Relaxed structures from a DFT study of perovskite SrHfO3; (111) film at 0% biaxial strain

They can include metastable forms, forms that only their symmetry keeps from distorting, and reference structures, such as a clean host or a free molecule. Many lattices were held, and may come from another functional. Learned potentials proposed many of the starting structures, and made any amorphous part.

A crystal, started in the perovskite structure (SrHfO3), relaxed in PBEsol while clamped as a (111) film:
{"group": "P2_1/c", "cell": {"a": 8.127, "b": 5.758, "c": 5.777, "beta": 90.02}, "sites": [["Hf", "2a", 0, 0, 0], ["Hf", "2b", 0.5, 0, 0], ["O", "4e", 0.0389, 0.7167, 0.2167], ["O", "4e", 0.25, 0.0737, 0.0172], ["O", "4e", 0.4611, 0.7167, 0.2167], ["Sr", "4e", 0.25, 0.5065, 0.9712]]}

A crystal, started in the perovskite structure (SrHfO3), relaxed in r2SCAN+rVV10 while clamped as a (111) film:
{"group": "P2_1/c", "cell": {"a": 8.139, "b": 5.764, "c": 5.777, "beta": 90.02}, "sites": [["Hf", "2a", 0, 0, 0], ["Hf", "2b", 0.5, 0, 0], ["O", "4e", 0.0369, 0.7176, 0.2176], ["O", "4e", 0.25, 0.0702, 0.0149], ["O", "4e", 0.4632, 0.7176, 0.2176], ["Sr", "4e", 0.25, 0.5055, 0.974]]}

A crystal, started in the perovskite structure (SrHfO3), relaxed in LDA while clamped as a (111) film:
{"group": "P2_1/c", "cell": {"a": 8.055, "b": 5.709, "c": 5.731, "beta": 90.03}, "sites": [["Hf", "2a", 0, 0, 0], ["Hf", "2b", 0.5, 0, 0], ["O", "4e", 0.0404, 0.7153, 0.2153], ["O", "4e", 0.25, 0.0764, 0.0186], ["O", "4e", 0.4596, 0.7154, 0.2153], ["Sr", "4e", 0.25, 0.507, 0.9689]]}
